Relaxed structures: Pm-3m Ti3AlN(100) on F-43m BN(100)

4 cells of Ti3AlN(100) on 10 of BN(100), with [001] along [02-1]; the film is strained by −1.8% and −1.8% in the plane and +2.1% along its normal. The learned potential PET-MAD placed the film on the substrate, for up to three pairs of terminations. DFT then relaxed up to 6 Å on each side of the interface, with the rest of the substrate held and the rest of the film rigid, and the same atoms of each slab alone.

The interface (12 Al, 80 B, 92 N and 36 Ti atoms), relaxed in r2SCAN+rVV10:
220
Lattice="-2.5531 7.6592 0 -7.6592 -2.5531 0 0 0 40.32" pbc="T T F"
N -5.109 -1.272 6.905
N -7.662 1.281 6.905
N -2.555 1.281 6.905
N -5.109 3.834 6.905
N -2.556 6.387 6.905
B -6.102 -1.276 7.858
B -4.116 -1.275 7.858
B -8.655 1.277 7.858
B -6.669 1.278 7.858
B -3.549 1.277 7.858
B -1.563 1.278 7.858
B -9.222 3.831 7.858
B -6.102 3.83 7.858
B -4.116 3.831 7.858
B -3.549 6.383 7.858
N -6.384 0 8.683
N -3.83 0 8.683
N -1.278 0 8.683
N -8.937 2.553 8.683
N -6.383 2.553 8.683
N -3.831 2.553 8.683
N -1.277 2.553 8.683
N -8.936 5.106 8.683
N -6.384 5.106 8.683
N -3.83 5.106 8.683
B -7.659 -2.532 9.607
B -7.659 -0.02 9.608
B -5.106 0.021 9.607
B -2.553 -0.02 9.608
B -5.106 2.533 9.608
B -7.659 2.574 9.607
B -2.553 2.574 9.607
B -7.659 5.086 9.608
B -5.106 5.127 9.607
B -2.553 5.086 9.608
N -7.66 -1.277 10.498
N -5.107 -1.276 10.488
N -7.66 1.277 10.488
N -5.107 1.276 10.498
N -2.554 1.277 10.488
N -7.66 3.829 10.498
N -5.107 3.83 10.488
N -2.554 3.829 10.498
N -5.107 6.383 10.498
N -2.554 6.383 10.488
B -6.383 -1.276 11.397
B -3.83 -1.276 11.397
B -6.383 1.276 11.397
B -3.83 1.276 11.397
B -1.276 1.277 11.397
B -8.936 3.83 11.397
B -6.383 3.83 11.397
B -3.83 3.83 11.397
B -1.276 3.83 11.397
B -3.83 6.383 11.397
N -6.383 0 12.3
N -3.83 0 12.3
N -1.276 0 12.3
N -8.936 2.553 12.3
N -6.383 2.553 12.3
N -3.83 2.553 12.3
N -1.276 2.553 12.3
N -8.936 5.106 12.3
N -6.383 5.106 12.3
N -3.83 5.106 12.3
B -7.659 0 13.203
B -5.106 0 13.203
B -2.553 0 13.203
B 0 0 13.203
B -7.659 2.553 13.203
B -5.106 2.553 13.203
B -2.553 2.553 13.203
B -7.659 5.106 13.203
B -5.106 5.106 13.203
B -2.553 5.106 13.203
N -7.659 -1.276 14.105
N -5.106 -1.276 14.105
N -7.659 1.276 14.105
N -5.106 1.277 14.105
N -2.553 1.276 14.105
N -7.659 3.83 14.105
N -5.106 3.83 14.105
N -2.553 3.83 14.105
N -5.106 6.383 14.105
N -2.553 6.383 14.105
B -6.383 -1.276 15.008
B -3.83 -1.276 15.008
B -6.383 1.276 15.008
B -3.83 1.276 15.008
B -1.276 1.277 15.008
B -8.936 3.83 15.008
B -6.383 3.83 15.008
B -3.83 3.83 15.008
B -1.276 3.83 15.008
B -3.83 6.383 15.008
N -6.383 0 15.911
N -3.83 0 15.911
N -1.276 0 15.911
N -8.936 2.553 15.911
N -6.383 2.553 15.911
N -3.83 2.553 15.911
N -1.276 2.553 15.911
N -8.936 5.106 15.911
N -6.383 5.106 15.911
N -3.83 5.106 15.911
B -7.659 0 16.813
B -5.106 0 16.813
B -2.553 0 16.813
B 0 0 16.813
B -7.659 2.553 16.813
B -5.106 2.553 16.813
B -2.553 2.553 16.813
B -7.659 5.106 16.813
B -5.106 5.106 16.813
B -2.553 5.106 16.813
N -7.67 -1.272 17.712
N -5.122 -1.272 17.697
N -7.64 1.275 17.731
N -5.108 1.28 17.738
N -2.55 1.279 17.713
N -7.651 3.824 17.71
N -5.1 3.83 17.714
N -2.539 3.832 17.732
N -5.112 6.38 17.697
N -2.556 6.373 17.699
B -6.4 -1.271 18.608
B -3.849 -1.276 18.572
B -8.891 1.287 18.636
B -3.82 1.289 18.62
B -1.284 1.263 18.615
B -8.936 3.82 18.59
B -6.369 3.834 18.622
B -3.834 3.837 18.622
B -3.834 6.356 18.589
B -6.384 1.283 18.681
N -8.965 5.1 19.444
N -3.828 0 19.495
N -1.3 -0.037 19.501
N -8.919 2.571 19.523
N -3.8 2.567 19.536
N -6.397 5.14 19.475
N -3.839 5.11 19.53
N -6.377 -0.025 19.59
N -1.231 2.503 19.557
N -6.362 2.581 19.587
B -2.585 -0.282 20.29
B -2.499 2.791 20.295
B -7.699 5.112 20.301
B -5.076 0.04 20.432
B -7.649 2.785 20.436
B -2.553 5.064 20.413
B -5.14 5.179 20.392
B -2.566 7.637 20.352
B -7.626 -0.221 20.5
B -5.057 2.517 20.497
N -4.991 1.282 21.341
N -2.451 3.814 21.268
N -7.694 4.028 21.263
N -5.185 6.395 21.347
N -7.637 -1.534 21.351
Ti -4.039 -0.138 22.619
Ti -9.131 2.586 22.591
Ti -5.721 4.615 22.614
Ti -8.504 5.391 22.618
Ti -3.662 6.952 22.646
Ti -3.456 2.895 22.726
Ti -6.331 1.678 22.852
Ti -8.169 -0.497 22.951
N -2.339 1.119 23.016
N -3.636 4.969 23.104
N -6.083 -0.316 23.155
N -7.265 3.344 23.368
Ti -2.428 1.004 25.036
Al -10.002 4.981 25.042
Ti -5.986 -0.185 25.113
Al -8.679 1.141 25.068
Al -4.887 2.414 25.117
Ti -7.479 3.792 25.143
Ti -3.595 4.923 25.059
Al -6.115 6.187 25.08
Ti -8.137 -0.59 27.126
N -6.148 -0.167 27.215
Ti -4.149 0.249 27.219
N -2.316 1.117 27.185
Ti -6.578 1.818 27.16
Ti -9.276 2.801 27.186
Ti -3.171 2.948 27.176
N -7.428 3.653 27.238
Ti -5.578 4.511 27.183
N -3.595 4.943 27.195
Ti -8.29 5.507 27.212
Ti -4.02 6.929 27.173
Ti -6.154 -0.183 29.311
Al -8.707 1.094 29.285
Ti -2.324 1.094 29.311
Al -4.877 2.37 29.285
Ti -7.43 3.647 29.311
Al -9.983 4.923 29.285
Ti -3.601 4.924 29.311
Al -6.154 6.2 29.285
Ti -8.071 -0.821 31.394
N -6.154 -0.182 31.393
Ti -4.241 0.455 31.394
N -2.325 1.095 31.393
Ti -6.794 1.733 31.391
Ti -9.347 3.008 31.394
Ti -2.964 3.01 31.391
N -7.431 3.648 31.393
Ti -5.518 4.285 31.394
N -3.601 4.924 31.393
Ti -8.07 5.563 31.391
Ti -4.24 6.839 31.391
Ti -6.158 -0.181 33.439
Al -8.707 1.097 33.396
Ti -2.328 1.095 33.439
Al -4.878 2.373 33.396
Ti -7.435 3.648 33.439
Al -9.984 4.926 33.396
Ti -3.605 4.925 33.439
Al -6.154 6.203 33.396

The strained slab of Pm-3m Ti3AlN(100) alone (12 Al, 12 N and 36 Ti atoms), relaxed in r2SCAN+rVV10:
60
Lattice="-2.5531 7.6592 0 -7.6592 -2.5531 0 0 0 24" pbc="T T F"
N -6.284 -0.198 6.706
N -2.456 1.078 6.706
N -7.56 3.63 6.706
N -3.732 4.906 6.706
Ti -8.2 -0.834 7.019
Ti -4.369 0.438 7.032
Ti -6.92 1.717 7.032
Ti -9.475 2.99 7.019
Ti -3.096 2.991 7.032
Ti -5.647 4.271 7.031
Ti -8.201 5.545 7.017
Ti -4.368 6.822 7.017
Al -8.838 1.078 8.937
Al -5.008 2.354 8.94
Al -10.114 4.907 8.932
Al -6.284 6.184 8.936
Ti -6.288 -0.208 8.957
Ti -2.447 1.072 8.957
Ti -7.569 3.635 8.957
Ti -3.728 4.916 8.957
N -6.284 -0.198 11.044
N -2.455 1.078 11.044
N -7.561 3.631 11.044
N -3.732 4.907 11.045
Ti -8.204 -0.821 11.059
Ti -4.363 0.42 11.052
Ti -6.906 1.722 11.052
Ti -9.47 2.976 11.059
Ti -3.109 2.987 11.052
Ti -5.652 4.288 11.052
Ti -8.217 5.539 11.06
Ti -4.35 6.828 11.06
Ti -6.283 -0.199 13.146
Al -8.836 1.077 13.12
Ti -2.454 1.078 13.146
Al -5.007 2.354 13.12
Ti -7.56 3.631 13.146
Al -10.113 4.907 13.12
Ti -3.73 4.907 13.146
Al -6.283 6.183 13.12
Ti -8.2 -0.838 15.229
N -6.284 -0.198 15.228
Ti -4.37 0.439 15.229
N -2.454 1.078 15.228
Ti -6.923 1.717 15.226
Ti -9.477 2.992 15.229
Ti -3.094 2.993 15.226
N -7.56 3.631 15.228
Ti -5.647 4.268 15.229
N -3.731 4.908 15.228
Ti -8.2 5.546 15.226
Ti -4.37 6.823 15.226
Al -8.837 1.08 17.231
Al -5.007 2.357 17.231
Al -10.114 4.91 17.231
Al -6.284 6.186 17.231
Ti -6.288 -0.198 17.274
Ti -2.458 1.079 17.274
Ti -7.564 3.632 17.274
Ti -3.735 4.908 17.274

The interface (12 Al, 80 B, 92 N and 36 Ti atoms), relaxed in r2SCAN+rVV10:
220
Lattice="-2.5531 7.6592 0 -7.6592 -2.5531 0 0 0 40.32" pbc="T T F"
B -5.109 0.002 7.304
B -0.003 0.002 7.304
B -7.662 2.555 7.304
B -2.556 2.555 7.304
B -5.109 5.108 7.304
N -7.661 -1.284 7.688
N -5.107 -1.267 7.685
N -7.66 1.286 7.685
N -5.107 1.27 7.688
N -2.554 1.286 7.685
N -7.661 3.823 7.688
N -5.107 3.839 7.685
N -2.554 3.823 7.688
N -5.107 6.376 7.688
N -2.554 6.392 7.685
B -6.383 -1.276 8.592
B -3.828 -1.276 8.593
B -6.382 1.277 8.593
B -3.83 1.277 8.592
B -1.276 1.277 8.593
B -8.935 3.831 8.593
B -6.383 3.83 8.592
B -3.828 3.83 8.593
B -1.277 3.83 8.592
B -3.83 6.383 8.592
N -6.395 0 9.5
N -3.817 0 9.5
N -1.289 0 9.5
N -8.948 2.553 9.5
N -6.37 2.553 9.5
N -3.842 2.553 9.5
N -1.264 2.553 9.5
N -8.923 5.106 9.5
N -6.395 5.106 9.5
N -3.817 5.106 9.5
B -7.658 0.001 10.407
B -5.106 0 10.407
B -2.552 0.001 10.407
B 0 0 10.407
B -7.659 2.553 10.407
B -5.105 2.554 10.407
B -2.553 2.553 10.407
B -7.658 5.107 10.407
B -5.106 5.106 10.407
B -2.552 5.107 10.407
N -7.659 -1.276 11.297
N -5.106 -1.276 11.297
N -7.659 1.276 11.297
N -5.106 1.277 11.297
N -2.553 1.276 11.297
N -7.659 3.83 11.297
N -5.106 3.83 11.297
N -2.553 3.83 11.297
N -5.106 6.383 11.297
N -2.553 6.383 11.297
B -6.383 -1.276 12.199
B -3.83 -1.276 12.199
B -6.383 1.276 12.199
B -3.83 1.276 12.199
B -1.276 1.277 12.199
B -8.936 3.83 12.199
B -6.383 3.83 12.199
B -3.83 3.83 12.199
B -1.276 3.83 12.199
B -3.83 6.383 12.199
N -6.383 0 13.102
N -3.83 0 13.102
N -1.276 0 13.102
N -8.936 2.553 13.102
N -6.383 2.553 13.102
N -3.83 2.553 13.102
N -1.276 2.553 13.102
N -8.936 5.106 13.102
N -6.383 5.106 13.102
N -3.83 5.106 13.102
B -7.659 0 14.004
B -5.106 0 14.004
B -2.553 0 14.004
B 0 0 14.004
B -7.659 2.553 14.004
B -5.106 2.553 14.004
B -2.553 2.553 14.004
B -7.659 5.106 14.004
B -5.106 5.106 14.004
B -2.553 5.106 14.004
N -7.659 -1.276 14.907
N -5.106 -1.276 14.907
N -7.659 1.276 14.907
N -5.106 1.277 14.907
N -2.553 1.276 14.907
N -7.659 3.83 14.907
N -5.106 3.83 14.907
N -2.553 3.83 14.907
N -5.106 6.383 14.907
N -2.553 6.383 14.907
B -6.383 -1.276 15.81
B -3.83 -1.276 15.81
B -6.383 1.276 15.81
B -3.83 1.276 15.81
B -1.276 1.277 15.81
B -8.936 3.83 15.81
B -6.383 3.83 15.81
B -3.83 3.83 15.81
B -1.276 3.83 15.81
B -3.83 6.383 15.81
N -6.383 0 16.712
N -3.83 0 16.712
N -1.276 0 16.712
N -8.936 2.553 16.712
N -6.383 2.553 16.712
N -3.83 2.553 16.712
N -1.276 2.553 16.712
N -8.936 5.106 16.712
N -6.383 5.106 16.712
N -3.83 5.106 16.712
B -7.665 0.003 17.64
B -5.108 0.005 17.606
B -2.551 0.011 17.601
B -0.002 0.008 17.62
B -7.666 2.542 17.632
B -5.109 2.544 17.599
B -2.539 2.566 17.617
B -7.663 5.095 17.614
B -5.113 5.106 17.591
B -2.539 5.114 17.619
N -7.66 -1.293 18.539
N -5.104 -1.28 18.492
N -5.101 1.268 18.509
N -2.535 1.297 18.516
N -7.671 3.802 18.538
N -5.114 3.821 18.469
N -2.535 3.846 18.518
N -5.118 6.394 18.476
N -2.549 6.406 18.527
N -7.665 1.292 18.566
B -3.839 3.851 19.348
B -6.345 -1.307 19.416
B -3.81 1.295 19.393
B -6.36 3.791 19.393
B -6.4 6.372 19.375
B -3.852 6.382 19.37
B -8.946 1.317 19.52
B -6.36 1.252 19.458
B -1.29 1.27 19.468
B -8.957 3.831 19.499
N -3.826 2.593 20.23
N -6.366 5.093 20.23
N -3.913 5.111 20.209
N -6.39 -0.069 20.279
N -3.812 0.035 20.291
N -1.323 -0.019 20.331
N -6.317 2.528 20.351
N -1.245 2.62 20.421
N -8.823 5.122 20.401
N -9.08 2.611 20.48
B -2.59 -0.257 20.924
B -7.614 -0.218 20.932
B -5.014 2.636 21.016
B -7.52 4.869 21.012
B -2.774 5.211 21.043
Ti -5.294 5.133 21.993
Ti -3.234 3.077 22.149
Ti -6.169 -1.417 22.277
Ti -4.232 0.53 22.318
N -7.338 4.443 22.405
Ti -1.132 -0.182 22.494
Ti -6.482 2.423 22.47
N -3.257 5.284 22.46
N -2.357 1.389 22.662
N -6.2 0.522 22.846
Ti -9.016 3.306 22.754
Ti -8.29 -0.047 22.958
Al -3.386 -0.921 24.613
Ti -7.201 4.341 24.582
Ti -3.504 5.352 24.589
Al -7.303 -2.169 24.689
Ti -2.407 1.626 24.707
Al -4.786 2.954 24.67
Ti -5.895 0.336 24.769
Al -8.471 1.75 24.819
Ti -1.365 -0.194 26.747
Ti -7.99 -0.074 26.69
Ti -9.138 3.418 26.733
N -7.273 4.226 26.741
Ti -5.431 5.048 26.74
N -3.45 5.497 26.738
Ti -5.574 -1.613 26.783
N -6.014 0.386 26.826
Ti -4.025 0.813 26.806
N -2.185 1.673 26.785
Ti -6.446 2.377 26.764
Ti -3.041 3.522 26.763
Al -7.289 -2.174 28.851
Al -3.459 -0.898 28.851
Ti -6.013 0.379 28.877
Al -8.565 1.655 28.851
Ti -2.183 1.656 28.877
Al -4.736 2.932 28.851
Ti -7.289 4.209 28.877
Ti -3.46 5.485 28.877
Ti -5.376 -1.535 30.957
Ti -7.929 -0.26 30.961
Ti -1.546 -0.258 30.957
N -6.013 0.38 30.96
Ti -4.1 1.017 30.961
N -2.183 1.656 30.96
Ti -6.652 2.295 30.957
Ti -9.206 3.57 30.961
Ti -2.823 3.571 30.957
N -7.289 4.21 30.96
Ti -5.376 4.846 30.961
N -3.46 5.486 30.96
Al -7.29 -2.171 32.962
Al -3.46 -0.895 32.962
Ti -6.017 0.38 33.005
Al -8.566 1.658 32.962
Ti -2.187 1.657 33.005
Al -4.737 2.935 32.962
Ti -7.293 4.21 33.005
Ti -3.464 5.487 33.005

The interface (12 Al, 80 B, 92 N and 36 Ti atoms), relaxed in r2SCAN+rVV10:
220
Lattice="-2.5531 7.6592 0 -7.6592 -2.5531 0 0 0 38.4" pbc="T T F"
B -5.109 0.002 6.574
B -0.003 0.002 6.574
B -7.662 2.555 6.574
B -2.556 2.555 6.574
B -5.109 5.108 6.574
N -7.661 -1.284 6.958
N -5.107 -1.267 6.955
N -7.66 1.286 6.955
N -5.107 1.27 6.958
N -2.554 1.286 6.955
N -7.661 3.823 6.958
N -5.107 3.839 6.955
N -2.554 3.823 6.958
N -5.107 6.376 6.958
N -2.554 6.392 6.955
B -6.383 -1.276 7.862
B -3.828 -1.276 7.863
B -6.382 1.277 7.863
B -3.83 1.277 7.862
B -1.276 1.277 7.863
B -8.935 3.831 7.863
B -6.383 3.83 7.862
B -3.828 3.83 7.863
B -1.277 3.83 7.862
B -3.83 6.383 7.862
N -6.395 0 8.769
N -3.817 0 8.77
N -1.289 0 8.769
N -8.948 2.553 8.769
N -6.37 2.553 8.77
N -3.842 2.553 8.769
N -1.264 2.553 8.77
N -8.923 5.106 8.77
N -6.395 5.106 8.769
N -3.817 5.106 8.77
B -7.658 0.001 9.677
B -5.106 0 9.676
B -2.552 0.001 9.677
B 0 0 9.676
B -7.659 2.553 9.676
B -5.105 2.554 9.677
B -2.553 2.553 9.676
B -7.658 5.107 9.677
B -5.106 5.106 9.676
B -2.552 5.107 9.677
N -7.659 -1.276 10.566
N -5.106 -1.276 10.566
N -7.659 1.276 10.566
N -5.106 1.277 10.566
N -2.553 1.276 10.566
N -7.659 3.83 10.566
N -5.106 3.83 10.566
N -2.553 3.83 10.566
N -5.106 6.383 10.566
N -2.553 6.383 10.566
B -6.383 -1.276 11.469
B -3.83 -1.276 11.469
B -6.383 1.276 11.469
B -3.83 1.276 11.469
B -1.276 1.277 11.469
B -8.936 3.83 11.469
B -6.383 3.83 11.469
B -3.83 3.83 11.469
B -1.276 3.83 11.469
B -3.83 6.383 11.469
N -6.383 0 12.371
N -3.83 0 12.371
N -1.276 0 12.371
N -8.936 2.553 12.371
N -6.383 2.553 12.371
N -3.83 2.553 12.371
N -1.276 2.553 12.371
N -8.936 5.106 12.371
N -6.383 5.106 12.371
N -3.83 5.106 12.371
B -7.659 0 13.274
B -5.106 0 13.274
B -2.553 0 13.274
B 0 0 13.274
B -7.659 2.553 13.274
B -5.106 2.553 13.274
B -2.553 2.553 13.274
B -7.659 5.106 13.274
B -5.106 5.106 13.274
B -2.553 5.106 13.274
N -7.659 -1.276 14.177
N -5.106 -1.276 14.177
N -7.659 1.276 14.177
N -5.106 1.277 14.177
N -2.553 1.276 14.177
N -7.659 3.83 14.177
N -5.106 3.83 14.177
N -2.553 3.83 14.177
N -5.106 6.383 14.177
N -2.553 6.383 14.177
B -6.383 -1.276 15.079
B -3.83 -1.276 15.079
B -6.383 1.276 15.079
B -3.83 1.276 15.079
B -1.276 1.277 15.079
B -8.936 3.83 15.079
B -6.383 3.83 15.079
B -3.83 3.83 15.079
B -1.276 3.83 15.079
B -3.83 6.383 15.079
N -6.383 0 15.982
N -3.83 0 15.982
N -1.276 0 15.982
N -8.936 2.553 15.982
N -6.383 2.553 15.982
N -3.83 2.553 15.982
N -1.276 2.553 15.982
N -8.936 5.106 15.982
N -6.383 5.106 15.982
N -3.83 5.106 15.982
B -7.66 -0.002 16.897
B -5.105 0 16.882
B -2.562 0.003 16.876
B -7.665 2.55 16.887
B -5.096 2.551 16.873
B -2.554 2.553 16.884
B -10.207 5.104 16.888
B -7.667 5.101 16.887
B -5.106 5.104 16.87
B -2.544 5.11 16.887
N -7.663 -1.303 17.798
N -5.122 -1.277 17.789
N -7.657 1.299 17.797
N -5.09 1.273 17.775
N -2.572 1.282 17.779
N -7.67 3.815 17.796
N -5.082 3.826 17.76
N -2.539 3.83 17.793
N -5.126 6.383 17.757
N -2.542 6.392 17.798
B -6.362 3.823 18.646
B -3.85 6.392 18.648
B -6.387 -1.27 18.711
B -6.346 1.289 18.678
B -3.833 1.277 18.7
B -1.314 1.263 18.682
B -8.935 3.83 18.742
B -1.274 3.822 18.712
B -3.805 3.858 18.685
B -6.406 6.357 18.678
N -6.415 0.03 19.535
N -1.388 -0.021 19.532
N -1.238 2.524 19.546
N -6.274 2.571 19.529
N -6.374 5.072 19.514
N -3.837 5.145 19.519
N -3.863 -0.005 19.647
N -9.01 2.559 19.737
N -3.806 2.556 19.653
N -8.857 5.104 19.726
B -7.651 0.014 20.321
B -2.598 -0.182 20.368
B -5.073 2.738 20.366
B -7.446 4.941 20.48
B -2.763 5.285 20.481
Al -5.109 5.113 20.939
Ti -5.56 -0.786 21.21
Ti -2.062 3.385 21.225
Ti -0.734 0.383 21.373
Al -3.802 1.304 21.422
Ti -6.96 2.229 21.372
Al -8.948 3.865 21.354
Al -7.646 0.02 22.408
Ti -7.12 4.582 22.936
Ti -3.095 5.671 22.936
Ti -3.096 -0.802 22.956
Ti -4.556 3.392 22.962
N -1.213 -0.078 23.342
N -6.444 2.676 23.341
N -5.051 -1.188 23.358
N -2.601 3.785 23.361
Ti -5.495 0.827 23.532
Ti -2.139 1.777 23.558
Ti -6.912 -1.974 23.724
Ti -8.402 2.012 23.724
Ti -1.374 -0.157 25.432
Ti -6.275 2.745 25.43
Al -5.105 5.126 25.366
Ti -4.901 -1.285 25.456
Al -7.655 0.021 25.489
Ti -2.757 3.879 25.458
Al -3.827 1.296 25.601
Al -8.933 3.85 25.59
Ti -7.02 -1.896 27.541
N -5.104 -1.256 27.528
Ti -3.19 -0.62 27.541
N -1.275 0.02 27.528
Ti -5.741 0.659 27.541
Ti -8.296 1.933 27.541
Ti -1.912 1.936 27.541
N -6.381 2.573 27.528
Ti -4.466 3.21 27.541
N -2.551 3.85 27.528
Ti -7.018 4.489 27.541
Ti -3.188 5.766 27.541
Ti -5.104 -1.255 29.627
Al -7.655 0.021 29.632
Ti -1.274 0.022 29.627
Al -3.826 1.297 29.632
Ti -6.38 2.575 29.627
Al -8.932 3.851 29.632
Ti -2.551 3.852 29.627
Al -5.102 5.127 29.632
Ti -7.02 -1.893 31.533
Ti -3.19 -0.617 31.533
Ti -5.743 0.659 31.53
Ti -8.296 1.936 31.533
Ti -1.914 1.935 31.53
Ti -4.467 3.213 31.533
Ti -7.02 4.488 31.53
Ti -3.19 5.765 31.53
N -5.103 -1.256 31.872
N -1.273 0.021 31.872
N -6.38 2.574 31.872
N -2.55 3.85 31.872

The strained slab of Pm-3m Ti3AlN(100) alone (12 Al, 12 N and 36 Ti atoms), relaxed in r2SCAN+rVV10:
60
Lattice="-2.5531 7.6592 0 -7.6592 -2.5531 0 0 0 24" pbc="T T F"
Ti -5.107 -1.269 6.705
Al -7.66 0.008 6.72
Ti -1.278 0.008 6.705
Al -3.831 1.284 6.72
Ti -6.384 2.561 6.705
Al -8.937 3.838 6.72
Ti -2.554 3.837 6.705
Al -5.107 5.114 6.72
Ti -7.022 -1.907 8.771
N -5.108 -1.269 8.758
Ti -3.193 -0.631 8.771
N -1.278 0.008 8.758
Ti -5.746 0.646 8.77
Ti -8.299 1.922 8.771
Ti -1.916 1.922 8.77
N -6.384 2.561 8.758
Ti -4.469 3.199 8.771
N -2.555 3.837 8.758
Ti -7.022 4.475 8.77
Ti -3.193 5.752 8.77
Ti -5.107 -1.27 10.846
Al -7.661 0.007 10.849
Ti -1.278 0.007 10.846
Al -3.831 1.284 10.849
Ti -6.384 2.56 10.846
Al -8.937 3.837 10.849
Ti -2.554 3.837 10.846
Al -5.108 5.113 10.849
Ti -7.024 -1.909 12.946
N -5.109 -1.269 12.933
Ti -3.194 -0.632 12.946
N -1.279 0.008 12.933
Ti -5.746 0.647 12.945
Ti -8.3 1.921 12.946
Ti -1.916 1.923 12.945
N -6.385 2.561 12.933
Ti -4.471 3.197 12.946
N -2.555 3.837 12.933
Ti -7.022 4.476 12.945
Ti -3.193 5.753 12.945
Ti -5.108 -1.267 15.031
Al -7.66 0.008 15.037
Ti -1.279 0.009 15.031
Al -3.83 1.285 15.037
Ti -6.385 2.562 15.031
Al -8.936 3.838 15.037
Ti -2.555 3.839 15.031
Al -5.107 5.114 15.037
Ti -7.024 -1.906 16.938
Ti -3.195 -0.629 16.938
Ti -5.748 0.646 16.935
Ti -8.301 1.924 16.938
Ti -1.918 1.923 16.935
Ti -4.471 3.2 16.938
Ti -7.024 4.476 16.935
Ti -3.195 5.752 16.935
N -5.107 -1.269 17.277
N -1.278 0.008 17.277
N -6.384 2.561 17.277
N -2.554 3.837 17.277
